Relaxed point defects in In4As3P (Pmm2)

Each is one defect in a periodic cell, named by the atoms that it adds and removes. Nearby atoms may have rearranged, and its site needn't be the most stable one. Unless it was free, the lattice is the bulk crystal's, which may come from another functional.

One interstitial Ga atom (As18GaIn24P6, charge -1), loosely relaxed in r2SCAN+rVV10:
49
Lattice="0 8.5309 -6.0316 0 8.5309 6.0316 12.7926 0 0" pbc="T T T"
As 10.73 8.427 -4.505
As 6.405 8.526 -4.5
As 2.194 8.572 -4.471
In 9.398 10.815 -3.983
In 2.147 6.356 -3.052
In 10.73 6.239 -2.999
In 6.373 6.368 -3.012
In 6.407 10.739 -3.039
In 2.086 10.714 -2.929
Ga 10.647 9.039 -1.803
As 12.655 10.74 -1.57
As 0.013 2.205 -1.454
As 8.559 2.199 -1.463
As 0.079 6.418 -1.465
As 4.255 6.397 -1.473
As 8.522 6.502 -1.526
As 4.269 10.704 -1.469
As 8.569 14.869 -1.505
As 4.304 2.216 -1.445
As 0.053 14.91 -1.414
As 4.266 14.877 -1.406
As 8.47 10.634 -1.339
In 0.079 0.041 0.025
In 4.298 0.029 0.002
In 8.584 4.425 0.028
In 4.294 8.55 0.022
In 0.183 8.641 0.027
In 8.554 17.028 -0.014
In 0.091 4.33 0.103
In 4.273 4.324 0.135
In 0.048 12.745 0.097
In 4.287 12.769 0.15
In 8.586 12.802 0.124
In 8.462 8.512 0.241
P 6.416 4.317 1.498
P 10.764 4.409 1.463
As 10.763 8.514 1.542
P 10.714 12.735 1.543
P 6.432 12.818 1.544
P 2.178 4.243 1.577
As 2.221 8.523 1.636
P 2.159 12.767 1.56
As 6.319 8.504 1.689
In 10.75 6.364 3.043
In 10.674 10.665 3.025
In 6.436 10.761 3.048
In 2.158 6.307 3.067
In 6.374 6.286 3.091
In 2.163 10.723 3.09

One interstitial Ga atom (As18GaIn24P6, atomic moments summing to 0.6 μB), relaxed in r2SCAN+rVV10:
49
Lattice="0 8.5309 -6.0316 0 8.5309 6.0316 12.7926 0 0" pbc="T T T"
As 6.382 8.536 -4.558
As 2.164 8.52 -4.537
As 10.669 8.519 -4.5
In 10.673 6.132 -3.164
In 10.678 10.909 -3.19
In 2.171 6.33 -3.06
In 6.385 6.37 -3.063
In 2.147 10.693 -3.065
In 6.415 10.7 -3.069
As 0.011 10.639 -1.551
As 8.524 2.185 -1.452
As 12.771 2.166 -1.474
As 0.026 6.409 -1.549
As 4.282 6.366 -1.49
As 8.524 6.428 -1.547
Ga 10.653 8.525 -1.544
As 8.55 10.643 -1.542
As 4.28 10.699 -1.536
As 8.534 14.894 -1.5
As 12.79 14.893 -1.493
As 4.237 2.222 -1.447
As 4.265 14.847 -1.438
In 4.255 8.547 -0.053
In 0.031 4.316 0.025
In 8.474 4.338 0.04
In 0.055 12.741 0.017
In 8.508 12.751 0.026
In 0.016 17.05 -0.001
In 4.252 4.302 0.136
In 0.172 8.514 0.142
In 4.298 12.735 0.12
In 8.319 8.527 0.151
P 10.654 4.424 1.393
P 10.682 12.654 1.378
P 2.105 4.277 1.527
P 6.396 4.294 1.532
As 10.644 8.553 1.526
P 2.143 12.771 1.497
P 6.431 12.789 1.529
As 2.256 8.53 1.655
As 6.242 8.564 1.667
In 10.663 6.393 3.013
In 10.639 10.701 3.03
In 2.152 6.304 3.059
In 6.371 6.329 3.056
In 2.119 10.758 3.054
In 6.377 10.774 3.087
In 4.262 8.538 5.975
In 8.537 8.521 6.023

One interstitial Ga atom (As36GaIn48P12, charge +3), relaxed in r2SCAN+rVV10:
97
Lattice="0 8.5309 -12.0631 0 -8.5309 -12.0631 -12.7926 8.5309 0" pbc="T T T"
P -6.407 4.288 -22.63
In -6.396 2.186 -21.169
In -2.134 2.184 -21.169
In -6.405 6.338 -21.107
In -10.673 6.359 -21.128
As -0.032 -2.18 -19.599
As -4.265 2.223 -19.642
As -0.032 2.182 -19.598
As -8.548 6.379 -19.604
In -4.264 0.001 -18.313
In -12.719 8.532 -18.18
In -8.543 8.532 -18.118
In -12.774 4.245 -18.036
In -8.551 4.288 -18.035
In -4.265 4.289 -18.027
In -12.774 12.818 -18.035
P -10.663 4.266 -16.595
P -6.406 4.323 -16.626
P -2.125 4.322 -16.623
As -10.677 8.532 -16.563
As -6.407 8.532 -16.591
As -6.32 0.001 -16.532
As -2.207 0.001 -16.536
In -2.008 -2.325 -15.104
In -10.681 2.198 -15.111
In -6.522 2.329 -15.103
In -2.008 2.327 -15.103
In -10.642 6.335 -15.111
In -6.417 6.374 -15.1
In -2.116 6.374 -15.099
In -10.641 10.728 -15.111
Ga -4.263 -0.002 -15.045
As -4.266 -2.133 -13.622
As -4.265 2.134 -13.622
As -12.791 2.167 -13.566
As -8.532 6.366 -13.566
As -4.266 6.363 -13.598
As 0 6.366 -13.566
As -8.531 10.698 -13.565
As -8.578 2.171 -13.541
As -12.745 6.361 -13.541
As -12.744 10.701 -13.54
In -8.559 0.001 -12.081
In -12.764 8.531 -12.081
In -8.527 8.531 -12.094
In -4.265 8.532 -12.087
In -12.771 4.249 -11.98
In -8.55 4.283 -11.979
In -12.771 12.814 -11.979
In -8.55 12.78 -11.979
In -4.263 -4.348 -11.934
In -4.266 0.001 -11.891
In -4.264 4.348 -11.934
P -2.121 -4.245 -10.566
P -6.407 4.245 -10.566
P -2.121 4.246 -10.567
As -6.395 8.532 -10.566
As -2.135 8.531 -10.567
As -10.682 0.001 -10.545
As -6.457 0.001 -10.518
As -2.074 0.001 -10.518
P -10.66 4.266 -10.532
As -10.641 8.531 -10.546
P -10.66 12.797 -10.531
In -10.673 2.174 -9.065
In -6.396 6.347 -9.106
In -2.134 6.348 -9.106
In -10.65 6.359 -9.065
In -10.65 10.704 -9.065
In -2.123 -2.193 -9.045
In -6.406 2.194 -9.045
In -2.124 2.195 -9.045
As -4.265 6.31 -7.579
As -4.264 -2.154 -7.542
As -8.548 2.154 -7.541
As -4.265 2.156 -7.542
As -8.498 6.35 -7.536
As -12.774 6.379 -7.54
As -12.774 10.684 -7.541
As -8.498 10.714 -7.536
In -12.778 8.531 -6.055
In -8.601 8.532 -6.118
In -4.264 0.001 -6.047
In -8.551 4.245 -5.972
In -4.266 4.244 -5.965
P -6.406 4.209 -4.562
P -2.126 4.21 -4.562
As -2.121 0.001 -4.528
P -10.663 4.266 -4.532
As -10.643 8.532 -4.5
In -6.416 2.159 -3.036
In -2.114 2.159 -3.036
In -6.525 6.204 -3.04
In -10.682 6.335 -3.048
As -4.265 2.17 -1.536
As -8.58 6.362 -1.477
In -0.002 0.001 -0.032

One interstitial Ga atom (As36GaIn48P12, charge +1), relaxed in r2SCAN+rVV10:
97
Lattice="0 8.5309 -12.0631 0 -8.5309 -12.0631 -12.7926 8.5309 0" pbc="T T T"
P -6.417 4.268 -22.6
In -6.412 2.181 -21.132
In -2.117 2.182 -21.132
In -10.655 6.343 -21.131
In -6.405 6.334 -21.101
As -4.264 2.198 -19.618
As -12.785 6.346 -19.605
As -8.538 6.367 -19.586
As -12.783 10.717 -19.604
In -4.265 0.002 -18.215
In -12.702 8.531 -18.168
In -8.513 8.531 -18.108
In -12.781 4.26 -18.014
In -8.542 4.272 -18.014
In -4.266 4.274 -18.012
In -12.781 12.803 -18.014
As -6.461 -0.001 -16.622
As -2.07 0.002 -16.621
P -10.662 4.266 -16.571
P -6.402 4.292 -16.593
P -2.129 4.296 -16.594
As -10.634 8.531 -16.566
As -6.389 8.531 -16.573
In -2.06 -2.246 -15.091
Ga -4.264 -0.011 -15.063
In -10.68 2.184 -15.095
In -6.468 2.244 -15.092
In -2.064 2.249 -15.091
In -10.641 6.348 -15.095
In -6.399 6.36 -15.089
In -2.131 6.363 -15.088
In -10.642 10.715 -15.094
As -0.006 -6.369 -13.556
As -8.523 6.37 -13.556
As -4.265 6.374 -13.57
As -0.006 6.371 -13.557
As -8.524 10.692 -13.556
As -4.264 -2.205 -13.509
As -8.56 2.166 -13.542
As -4.265 2.196 -13.514
As -12.76 6.366 -13.541
As -12.762 10.697 -13.543
In -8.544 0 -12.065
In -12.777 8.532 -12.065
In -8.526 8.531 -12.073
In -4.264 8.528 -12.072
In -12.786 4.253 -11.978
In -8.535 4.278 -11.976
In -12.786 12.81 -11.978
In -8.535 12.783 -11.976
In -4.265 -4.333 -11.925
In -4.264 -0.002 -11.936
In -4.266 4.325 -11.93
P -10.661 12.797 -10.551
P -2.113 -4.263 -10.538
As -10.67 0.001 -10.534
As -6.436 0 -10.499
As -2.093 0 -10.5
P -10.661 4.266 -10.55
P -6.416 4.261 -10.537
P -2.114 4.261 -10.54
As -10.651 8.532 -10.534
As -6.395 8.531 -10.541
As -2.134 8.531 -10.54
In -10.653 2.189 -9.067
In -10.668 6.343 -9.068
In -6.41 6.348 -9.07
In -2.119 6.347 -9.071
In -10.668 10.721 -9.068
In -2.125 -2.197 -9.039
In -6.404 2.196 -9.037
In -2.125 2.197 -9.039
As -4.264 6.335 -7.554
As -4.265 -2.162 -7.525
As -8.537 2.164 -7.522
As -4.264 2.164 -7.525
As -8.538 6.344 -7.542
As -12.785 6.367 -7.523
As -12.785 10.696 -7.523
As -8.539 10.716 -7.541
In -8.621 8.53 -6.106
In -4.265 0.001 -6.043
In -0.016 0.001 -6.046
In -8.542 4.259 -5.95
In -4.265 4.259 -5.948
As -2.14 0.003 -4.51
P -6.402 4.238 -4.529
P -2.128 4.238 -4.53
P -10.662 4.266 -4.508
As -10.689 8.531 -4.503
In -6.399 2.17 -3.025
In -2.131 2.172 -3.023
In -10.68 6.347 -3.031
In -6.468 6.285 -3.026
As -4.266 2.152 -1.505
As -8.561 6.365 -1.478
In -0.003 0.001 -0.01

One interstitial Ga atom (As36GaIn48P12, charge +2, atomic moments summing to 0.6 μB), relaxed in r2SCAN+rVV10:
97
Lattice="0 8.5309 -12.0631 0 -8.5309 -12.0631 -12.7926 8.5309 0" pbc="T T T"
P -6.41 4.278 -22.616
In -6.405 2.184 -21.151
In -2.124 2.183 -21.152
In -6.405 6.334 -21.103
In -10.663 6.351 -21.131
As -0.01 -2.181 -19.602
As -4.264 2.212 -19.631
As -0.01 2.182 -19.601
As -8.543 6.373 -19.595
In -4.264 0.001 -18.269
In -12.721 8.531 -18.17
In -8.53 8.532 -18.113
In -12.776 4.253 -18.025
In -8.548 4.28 -18.026
In -4.265 4.281 -18.018
In -12.776 12.81 -18.025
As -6.385 0 -16.571
As -2.144 0.001 -16.571
P -10.662 4.266 -16.583
P -6.405 4.309 -16.609
P -2.125 4.309 -16.608
As -10.658 8.532 -16.567
As -6.399 8.531 -16.583
In -2.032 -2.29 -15.093
Ga -4.266 -0.001 -15.06
In -10.681 2.191 -15.103
In -6.498 2.292 -15.095
In -2.032 2.292 -15.094
In -10.641 6.342 -15.104
In -6.408 6.368 -15.094
In -2.123 6.369 -15.093
In -10.64 10.722 -15.104
As -0.002 -6.367 -13.561
As -4.265 -2.16 -13.567
As -4.265 2.159 -13.569
As -8.527 6.369 -13.561
As -4.266 6.369 -13.583
As -0.003 6.369 -13.561
As -8.526 10.694 -13.561
As -8.572 2.171 -13.54
As -12.749 6.362 -13.54
As -12.749 10.702 -13.54
In -8.547 0.001 -12.075
In -12.774 8.532 -12.075
In -8.528 8.531 -12.083
In -4.264 8.531 -12.08
In -12.778 4.25 -11.977
In -8.543 4.283 -11.977
In -12.778 12.813 -11.977
In -8.543 12.78 -11.977
In -4.265 -4.335 -11.935
In -4.264 0.001 -11.908
In -4.266 4.334 -11.936
P -2.119 -4.254 -10.554
P -6.41 4.255 -10.553
P -2.119 4.255 -10.555
As -6.395 8.531 -10.554
As -2.133 8.531 -10.555
As -10.672 0.001 -10.541
As -6.446 0.001 -10.503
As -2.082 0.001 -10.504
P -10.66 4.266 -10.541
As -10.65 8.531 -10.541
P -10.66 12.797 -10.541
In -10.663 2.181 -9.067
In -6.405 6.348 -9.087
In -2.125 6.348 -9.089
In -10.658 6.351 -9.067
In -10.658 10.712 -9.067
In -2.123 -2.197 -9.041
In -6.405 2.198 -9.04
In -2.123 2.199 -9.041
As -4.264 6.321 -7.568
As -4.264 -2.159 -7.533
As -8.543 2.159 -7.531
As -4.264 2.161 -7.533
As -8.519 6.35 -7.537
As -12.778 6.373 -7.531
As -12.778 10.69 -7.531
As -8.519 10.713 -7.537
In -8.602 8.531 -6.106
In -4.265 0.001 -6.045
In 0 0.001 -6.049
In -8.547 4.252 -5.962
In -4.265 4.252 -5.955
As -2.131 0.001 -4.52
P -6.405 4.224 -4.545
P -2.125 4.224 -4.545
P -10.662 4.266 -4.52
As -10.664 8.532 -4.503
In -6.407 2.164 -3.031
In -2.122 2.164 -3.029
In -6.498 6.24 -3.03
In -10.681 6.342 -3.04
As -4.265 2.162 -1.52
As -8.573 6.362 -1.476
In 0.001 0.001 -0.021
